Relaxed structures from a DFT study of HCHO adsorbed on Ru(0001), with a full layer of H in fcc hollows

They can include metastable forms and reference structures, such as a clean host or a free molecule. Learned potentials proposed many of the starting structures, and made any amorphous part.

A slab (CH18ORu64), relaxed in r2SCAN+rVV10 with the first 32 atoms held:
84
Lattice="10.788 0 0 -5.394 9.3427 0 0 0 24" pbc="T T F"
Ru 0 1.557 5
Ru 2.697 1.557 5
Ru 5.394 1.557 5
Ru 8.091 1.557 5
Ru -1.349 3.893 5
Ru 1.349 3.893 5
Ru 4.045 3.893 5
Ru 6.743 3.893 5
Ru -2.697 6.229 5
Ru 0 6.229 5
Ru 2.697 6.229 5
Ru 5.394 6.229 5
Ru -4.045 8.564 5
Ru -1.349 8.564 5
Ru 1.349 8.564 5
Ru 4.045 8.564 5
Ru 1.349 0.779 7.126
Ru 4.045 0.779 7.126
Ru 6.743 0.779 7.126
Ru 9.44 0.779 7.126
Ru 0 3.114 7.126
Ru 2.697 3.114 7.126
Ru 5.394 3.114 7.126
Ru 8.091 3.114 7.126
Ru -1.349 5.45 7.126
Ru 1.349 5.45 7.126
Ru 4.045 5.45 7.126
Ru 6.743 5.45 7.126
Ru -2.697 7.786 7.126
Ru 0 7.786 7.126
Ru 2.697 7.786 7.126
Ru 5.394 7.786 7.126
Ru 0.006 1.554 9.236
Ru 2.701 1.554 9.236
Ru 5.399 1.555 9.23
Ru 8.097 1.555 9.231
Ru -1.344 3.89 9.23
Ru 1.354 3.89 9.233
Ru 4.051 3.89 9.23
Ru 6.748 3.889 9.234
Ru -2.693 6.225 9.229
Ru 0.005 6.225 9.232
Ru 2.703 6.226 9.232
Ru 5.4 6.225 9.229
Ru -4.04 8.563 9.236
Ru -1.344 8.561 9.232
Ru 1.354 8.562 9.232
Ru 4.051 8.561 9.233
Ru 1.356 0.776 11.342
Ru 4.054 0.775 11.337
Ru 6.75 0.775 11.335
Ru 9.447 0.776 11.337
Ru 0.009 3.11 11.338
Ru 2.704 3.11 11.338
Ru 5.401 3.109 11.337
Ru 8.1 3.109 11.337
Ru -1.341 5.445 11.335
Ru 1.356 5.447 11.337
Ru 4.053 5.445 11.336
Ru 6.75 5.444 11.335
Ru -2.688 7.783 11.338
Ru 0.008 7.781 11.336
Ru 2.704 7.781 11.336
Ru 5.4 7.782 11.338
H -1.332 2.326 12.377
H 4.048 2.325 12.376
H 6.753 2.33 12.372
H 1.359 2.369 12.366
H -2.688 4.665 12.373
H 0.008 4.668 12.372
H 2.709 4.668 12.372
H 5.406 4.666 12.373
H -4.036 7.004 12.367
H -1.34 7.001 12.373
H 1.359 7.002 12.373
H 4.058 7.001 12.374
H -2.659 9.318 12.364
H 0.013 9.337 12.372
H 2.705 9.338 12.372
H 5.375 9.317 12.364
H -4.029 8.113 14.421
O 1.364 0.781 14.603
C -4.026 9.016 15.066
H -4.019 8.845 16.16

A slab (CH18ORu64), relaxed in r2SCAN+rVV10 with the first 32 atoms held:
84
Lattice="10.788 0 0 -5.394 9.3427 0 0 0 24" pbc="T T F"
Ru 0 1.557 5
Ru 2.697 1.557 5
Ru 5.394 1.557 5
Ru 8.091 1.557 5
Ru -1.349 3.893 5
Ru 1.349 3.893 5
Ru 4.045 3.893 5
Ru 6.743 3.893 5
Ru -2.697 6.229 5
Ru 0 6.229 5
Ru 2.697 6.229 5
Ru 5.394 6.229 5
Ru -4.045 8.564 5
Ru -1.349 8.564 5
Ru 1.349 8.564 5
Ru 4.045 8.564 5
Ru 1.349 0.779 7.126
Ru 4.045 0.779 7.126
Ru 6.743 0.779 7.126
Ru 9.44 0.779 7.126
Ru 0 3.114 7.126
Ru 2.697 3.114 7.126
Ru 5.394 3.114 7.126
Ru 8.091 3.114 7.126
Ru -1.349 5.45 7.126
Ru 1.349 5.45 7.126
Ru 4.045 5.45 7.126
Ru 6.743 5.45 7.126
Ru -2.697 7.786 7.126
Ru 0 7.786 7.126
Ru 2.697 7.786 7.126
Ru 5.394 7.786 7.126
Ru 0.005 1.554 9.232
Ru 2.703 1.555 9.233
Ru 5.399 1.554 9.233
Ru 8.096 1.554 9.232
Ru -1.343 3.89 9.233
Ru 1.353 3.89 9.233
Ru 4.051 3.891 9.231
Ru 6.747 3.89 9.231
Ru -2.692 6.226 9.233
Ru 0.005 6.226 9.233
Ru 2.702 6.226 9.232
Ru 5.399 6.226 9.233
Ru -4.04 8.562 9.231
Ru -1.344 8.561 9.232
Ru 1.354 8.562 9.232
Ru 4.051 8.561 9.231
Ru 1.357 0.774 11.338
Ru 4.054 0.775 11.338
Ru 6.75 0.774 11.338
Ru 9.446 0.775 11.338
Ru 0.008 3.113 11.333
Ru 2.705 3.111 11.336
Ru 5.402 3.111 11.336
Ru 8.098 3.111 11.337
Ru -1.34 5.444 11.338
Ru 1.356 5.445 11.338
Ru 4.052 5.445 11.337
Ru 6.751 5.445 11.337
Ru -2.689 7.781 11.337
Ru 0.008 7.781 11.337
Ru 2.704 7.781 11.337
Ru 5.402 7.779 11.337
H 1.371 2.329 12.362
H 4.056 2.33 12.373
H 6.752 2.33 12.372
H 9.437 2.328 12.363
H -2.686 4.664 12.375
H 0.011 4.67 12.376
H 2.706 4.664 12.375
H 5.404 4.665 12.373
H -4.036 7.001 12.374
H -1.339 7.002 12.373
H 1.359 7.002 12.373
H 4.057 7.001 12.373
H -5.384 9.338 12.369
H -2.687 9.338 12.374
H 0.01 9.338 12.374
H 2.708 9.338 12.374
H 0.975 0.945 14.754
H 9.882 0.95 14.774
C 0.037 1.531 14.859
O 0.042 2.717 15.046

A slab (CH18ORu64), relaxed in r2SCAN+rVV10 with the first 32 atoms held:
84
Lattice="10.788 0 0 -5.394 9.3427 0 0 0 24" pbc="T T F"
Ru 0 1.557 5
Ru 2.697 1.557 5
Ru 5.394 1.557 5
Ru 8.091 1.557 5
Ru -1.349 3.893 5
Ru 1.349 3.893 5
Ru 4.045 3.893 5
Ru 6.743 3.893 5
Ru -2.697 6.229 5
Ru 0 6.229 5
Ru 2.697 6.229 5
Ru 5.394 6.229 5
Ru -4.045 8.564 5
Ru -1.349 8.564 5
Ru 1.349 8.564 5
Ru 4.045 8.564 5
Ru 1.349 0.779 7.126
Ru 4.045 0.779 7.126
Ru 6.743 0.779 7.126
Ru 9.44 0.779 7.126
Ru 0 3.114 7.126
Ru 2.697 3.114 7.126
Ru 5.394 3.114 7.126
Ru 8.091 3.114 7.126
Ru -1.349 5.45 7.126
Ru 1.349 5.45 7.126
Ru 4.045 5.45 7.126
Ru 6.743 5.45 7.126
Ru -2.697 7.786 7.126
Ru 0 7.786 7.126
Ru 2.697 7.786 7.126
Ru 5.394 7.786 7.126
Ru 0.005 1.555 9.231
Ru 2.702 1.555 9.232
Ru 5.399 1.554 9.232
Ru 8.096 1.555 9.233
Ru -1.343 3.89 9.233
Ru 1.353 3.89 9.233
Ru 4.051 3.891 9.233
Ru 6.748 3.89 9.233
Ru -2.692 6.225 9.231
Ru 0.005 6.226 9.232
Ru 2.702 6.226 9.233
Ru 5.399 6.226 9.232
Ru -4.041 8.562 9.232
Ru -1.343 8.561 9.232
Ru 1.354 8.561 9.233
Ru 4.051 8.561 9.233
Ru 1.354 0.776 11.336
Ru 4.059 0.778 11.332
Ru 6.748 0.774 11.337
Ru 9.447 0.775 11.337
Ru 0.008 3.11 11.338
Ru 2.706 3.11 11.338
Ru 5.401 3.109 11.337
Ru 8.098 3.11 11.338
Ru -1.341 5.446 11.338
Ru 1.357 5.446 11.337
Ru 4.053 5.445 11.337
Ru 6.751 5.445 11.337
Ru -2.689 7.779 11.336
Ru 0.008 7.782 11.338
Ru 2.704 7.781 11.337
Ru 5.401 7.781 11.338
H -2.691 9.335 12.346
H -1.339 2.329 12.374
H 1.361 2.329 12.375
H 4.054 2.332 12.375
H 6.753 2.33 12.374
H -2.687 4.665 12.374
H 0.009 4.665 12.373
H 2.708 4.666 12.374
H 5.405 4.666 12.372
H -4.037 7.002 12.374
H -1.338 7.004 12.375
H 1.359 7.002 12.373
H 4.058 7.002 12.374
H -5.384 9.334 12.374
H 0.012 9.334 12.375
H 2.708 9.338 12.372
H 1.657 0.485 14.702
H -2.79 8.204 14.707
C -2.775 9.301 14.883
O 3.608 0.537 15.238

A slab (CH18ORu64), relaxed in rev-vdW-DF2 with the first 32 atoms held:
84
Lattice="10.8452 0 0 -5.4226 9.3922 0 0 0 24.1272" pbc="T T F"
Ru 0 1.565 5.027
Ru 2.711 1.565 5.027
Ru 5.423 1.565 5.027
Ru 8.134 1.565 5.027
Ru -1.356 3.914 5.027
Ru 1.356 3.914 5.027
Ru 4.066 3.914 5.027
Ru 6.779 3.914 5.027
Ru -2.711 6.262 5.027
Ru 0 6.262 5.027
Ru 2.711 6.262 5.027
Ru 5.423 6.262 5.027
Ru -4.066 8.609 5.027
Ru -1.356 8.609 5.027
Ru 1.356 8.609 5.027
Ru 4.066 8.609 5.027
Ru 1.356 0.783 7.164
Ru 4.066 0.783 7.164
Ru 6.779 0.783 7.164
Ru 9.49 0.783 7.164
Ru 0 3.131 7.164
Ru 2.711 3.131 7.164
Ru 5.423 3.131 7.164
Ru 8.134 3.131 7.164
Ru -1.356 5.479 7.164
Ru 1.356 5.479 7.164
Ru 4.066 5.479 7.164
Ru 6.779 5.479 7.164
Ru -2.711 7.827 7.164
Ru 0 7.827 7.164
Ru 2.711 7.827 7.164
Ru 5.423 7.827 7.164
Ru 0.004 1.563 9.278
Ru 2.716 1.563 9.281
Ru 5.428 1.562 9.279
Ru 8.139 1.563 9.283
Ru -1.351 3.911 9.28
Ru 1.36 3.91 9.28
Ru 4.072 3.911 9.28
Ru 6.784 3.91 9.279
Ru -2.706 6.259 9.283
Ru 0.005 6.259 9.281
Ru 2.716 6.259 9.281
Ru 5.427 6.259 9.281
Ru -4.061 8.607 9.283
Ru -1.351 8.606 9.283
Ru 1.361 8.607 9.28
Ru 4.072 8.607 9.279
Ru 1.363 0.779 11.396
Ru 4.076 0.78 11.395
Ru 6.784 0.779 11.396
Ru 9.496 0.779 11.395
Ru 0.006 3.128 11.395
Ru 2.718 3.128 11.395
Ru 5.43 3.127 11.394
Ru 8.14 3.128 11.396
Ru -1.349 5.476 11.396
Ru 1.362 5.475 11.395
Ru 4.074 5.475 11.395
Ru 6.785 5.475 11.396
Ru -2.704 7.821 11.398
Ru 0.005 7.822 11.396
Ru 2.718 7.824 11.395
Ru 5.429 7.822 11.396
H 2.723 0.017 12.427
H -1.347 2.343 12.44
H 1.364 2.343 12.439
H 4.077 2.343 12.44
H 6.788 2.344 12.44
H -2.703 4.697 12.442
H 0.01 4.689 12.44
H 2.721 4.691 12.441
H 5.432 4.69 12.44
H -1.329 7.028 12.44
H 1.366 7.039 12.44
H 4.077 7.04 12.44
H 6.766 7.028 12.435
H -5.41 9.384 12.44
H 0.003 9.385 12.443
H 2.721 9.388 12.44
H 1.484 0.236 14.54
O -2.846 7.933 14.808
C -3.497 8.861 15.226
H -3.692 8.997 16.316

A slab (CH18ORu64), relaxed in vdW-DF2 with the first 32 atoms held:
84
Lattice="11.1785 0 0 -5.5893 9.6809 0 0 0 24.8688" pbc="T T F"
Ru 0 1.613 5.181
Ru 2.795 1.613 5.181
Ru 5.589 1.613 5.181
Ru 8.384 1.613 5.181
Ru -1.398 4.034 5.181
Ru 1.398 4.034 5.181
Ru 4.191 4.034 5.181
Ru 6.987 4.034 5.181
Ru -2.795 6.455 5.181
Ru 0 6.455 5.181
Ru 2.795 6.455 5.181
Ru 5.589 6.455 5.181
Ru -4.191 8.874 5.181
Ru -1.398 8.874 5.181
Ru 1.398 8.874 5.181
Ru 4.191 8.874 5.181
Ru 1.398 0.807 7.384
Ru 4.191 0.807 7.384
Ru 6.987 0.807 7.384
Ru 9.782 0.807 7.384
Ru 0 3.227 7.384
Ru 2.795 3.227 7.384
Ru 5.589 3.227 7.384
Ru 8.384 3.227 7.384
Ru -1.398 5.647 7.384
Ru 1.398 5.647 7.384
Ru 4.191 5.647 7.384
Ru 6.987 5.647 7.384
Ru -2.795 8.068 7.384
Ru 0 8.068 7.384
Ru 2.795 8.068 7.384
Ru 5.589 8.068 7.384
Ru 0.005 1.61 9.563
Ru 2.8 1.611 9.566
Ru 5.595 1.61 9.564
Ru 8.39 1.611 9.568
Ru -1.392 4.031 9.565
Ru 1.403 4.03 9.566
Ru 4.198 4.031 9.566
Ru 6.993 4.03 9.564
Ru -2.789 6.451 9.569
Ru 0.006 6.451 9.567
Ru 2.8 6.451 9.566
Ru 5.595 6.451 9.566
Ru -4.186 8.871 9.568
Ru -1.392 8.87 9.568
Ru 1.403 8.872 9.565
Ru 4.197 8.872 9.564
Ru 1.403 0.803 11.746
Ru 4.201 0.804 11.746
Ru 6.991 0.803 11.747
Ru 9.789 0.803 11.746
Ru 0.005 3.224 11.745
Ru 2.801 3.224 11.746
Ru 5.596 3.224 11.746
Ru 8.39 3.225 11.747
Ru -1.391 5.645 11.748
Ru 1.404 5.644 11.746
Ru 4.198 5.643 11.746
Ru 6.994 5.643 11.747
Ru -2.787 8.062 11.747
Ru 0.005 8.063 11.748
Ru 2.801 8.064 11.745
Ru 5.596 8.063 11.747
H 2.8 0.021 12.756
H -1.392 2.416 12.768
H 1.403 2.416 12.769
H 4.199 2.417 12.769
H 6.993 2.417 12.768
H -2.789 4.843 12.772
H 0.007 4.835 12.768
H 2.801 4.837 12.769
H 5.595 4.835 12.768
H -1.373 7.246 12.765
H 6.971 7.246 12.761
H 1.405 7.257 12.768
H 4.199 7.258 12.769
H -5.577 9.674 12.772
H 0 9.675 12.772
H 2.801 9.679 12.768
H 1.55 0.1 15.06
O -2.891 8.118 15.238
C -3.553 9.021 15.702
H -3.705 9.132 16.792

A slab (CH18ORu64), relaxed in rev-vdW-DF2 with the first 32 atoms held:
84
Lattice="10.8452 0 0 -5.4226 9.3922 0 0 0 24.1272" pbc="T T F"
Ru 0 1.565 5.027
Ru 2.711 1.565 5.027
Ru 5.423 1.565 5.027
Ru 8.134 1.565 5.027
Ru -1.356 3.914 5.027
Ru 1.356 3.914 5.027
Ru 4.066 3.914 5.027
Ru 6.779 3.914 5.027
Ru -2.711 6.262 5.027
Ru 0 6.262 5.027
Ru 2.711 6.262 5.027
Ru 5.423 6.262 5.027
Ru -4.066 8.609 5.027
Ru -1.356 8.609 5.027
Ru 1.356 8.609 5.027
Ru 4.066 8.609 5.027
Ru 1.356 0.783 7.164
Ru 4.066 0.783 7.164
Ru 6.779 0.783 7.164
Ru 9.49 0.783 7.164
Ru 0 3.131 7.164
Ru 2.711 3.131 7.164
Ru 5.423 3.131 7.164
Ru 8.134 3.131 7.164
Ru -1.356 5.479 7.164
Ru 1.356 5.479 7.164
Ru 4.066 5.479 7.164
Ru 6.779 5.479 7.164
Ru -2.711 7.827 7.164
Ru 0 7.827 7.164
Ru 2.711 7.827 7.164
Ru 5.423 7.827 7.164
Ru 0 1.559 9.267
Ru 2.719 1.561 9.267
Ru 5.424 1.564 9.282
Ru 8.141 1.567 9.281
Ru -1.354 3.912 9.304
Ru 1.361 3.917 9.267
Ru 4.069 3.912 9.306
Ru 6.782 3.909 9.279
Ru -2.705 6.26 9.279
Ru 0.003 6.255 9.281
Ru 2.717 6.256 9.281
Ru 5.423 6.261 9.281
Ru -4.065 8.609 9.306
Ru -1.354 8.609 9.282
Ru 1.36 8.607 9.277
Ru 4.075 8.608 9.281
Ru 1.36 0.815 11.402
Ru 4.09 0.77 11.39
Ru 6.782 0.784 11.392
Ru 9.473 0.766 11.394
Ru 0.04 3.108 11.402
Ru 2.686 3.111 11.402
Ru 5.441 3.125 11.399
Ru 8.13 3.126 11.402
Ru -1.354 5.485 11.402
Ru 1.361 5.502 11.394
Ru 4.074 5.489 11.401
Ru 6.784 5.476 11.389
Ru -2.697 7.814 11.399
Ru 0 7.823 11.392
Ru 2.723 7.82 11.395
Ru 5.418 7.815 11.401
H 4.09 2.339 12.419
H 9.478 2.336 12.418
H -2.7 4.69 12.444
H 0.005 4.712 12.418
H 2.714 4.714 12.422
H 5.425 4.686 12.439
H -4.058 7.047 12.439
H 1.364 7.038 12.443
H -2.692 9.377 12.419
H 0.004 9.39 12.442
H 2.721 9.388 12.443
H 5.408 9.381 12.422
H 6.786 2.339 12.456
H -1.344 7.043 12.456
H 4.071 7.042 12.46
O 1.358 2.345 12.912
C 1.345 2.344 14.339
H 0.439 1.823 14.686
H 2.243 1.823 14.704
H 1.341 3.385 14.696

A slab (CH18ORu64), relaxed in vdW-DF2 with the first 32 atoms held:
84
Lattice="11.1785 0 0 -5.5893 9.6809 0 0 0 24.8688" pbc="T T F"
Ru 0 1.613 5.181
Ru 2.795 1.613 5.181
Ru 5.589 1.613 5.181
Ru 8.384 1.613 5.181
Ru -1.398 4.034 5.181
Ru 1.398 4.034 5.181
Ru 4.191 4.034 5.181
Ru 6.987 4.034 5.181
Ru -2.795 6.455 5.181
Ru 0 6.455 5.181
Ru 2.795 6.455 5.181
Ru 5.589 6.455 5.181
Ru -4.191 8.874 5.181
Ru -1.398 8.874 5.181
Ru 1.398 8.874 5.181
Ru 4.191 8.874 5.181
Ru 1.398 0.807 7.384
Ru 4.191 0.807 7.384
Ru 6.987 0.807 7.384
Ru 9.782 0.807 7.384
Ru 0 3.227 7.384
Ru 2.795 3.227 7.384
Ru 5.589 3.227 7.384
Ru 8.384 3.227 7.384
Ru -1.398 5.647 7.384
Ru 1.398 5.647 7.384
Ru 4.191 5.647 7.384
Ru 6.987 5.647 7.384
Ru -2.795 8.068 7.384
Ru 0 8.068 7.384
Ru 2.795 8.068 7.384
Ru 5.589 8.068 7.384
Ru 0 1.607 9.549
Ru 2.804 1.608 9.549
Ru 1.403 4.037 9.549
Ru 5.591 1.612 9.568
Ru 8.392 1.614 9.566
Ru -1.394 4.032 9.595
Ru 4.194 4.032 9.595
Ru 6.991 4.028 9.562
Ru 0.003 6.447 9.566
Ru 2.8 6.448 9.567
Ru -2.787 6.453 9.562
Ru 5.589 6.454 9.564
Ru -4.19 8.874 9.595
Ru -1.395 8.874 9.568
Ru 1.401 8.872 9.562
Ru 4.2 8.873 9.567
Ru 4.22 0.791 11.738
Ru 6.99 0.811 11.744
Ru 9.76 0.788 11.742
Ru 6.991 5.645 11.736
Ru 1.403 5.675 11.742
Ru -0.002 8.063 11.744
Ru 2.808 8.06 11.746
Ru 1.4 0.841 11.753
Ru 0.043 3.203 11.754
Ru 2.767 3.207 11.753
Ru 5.613 3.22 11.751
Ru 8.374 3.221 11.752
Ru -1.398 5.659 11.752
Ru 4.2 5.662 11.752
Ru -2.776 8.051 11.751
Ru 5.581 8.053 11.752
H 4.211 2.422 12.74
H 9.769 2.421 12.74
H -0.006 4.851 12.74
H 2.801 4.855 12.745
H -2.786 9.664 12.74
H 5.58 9.668 12.745
H 6.991 2.411 12.793
H -2.786 4.836 12.769
H 5.588 4.832 12.766
H -4.185 7.266 12.766
H -1.387 7.262 12.793
H 1.403 7.257 12.773
H 4.193 7.26 12.796
H 0.002 9.68 12.772
H 2.801 9.678 12.773
O 1.403 2.417 13.306
C 1.399 2.419 14.756
H 0.5 1.907 15.105
H 2.292 1.898 15.109
H 1.403 3.454 15.105
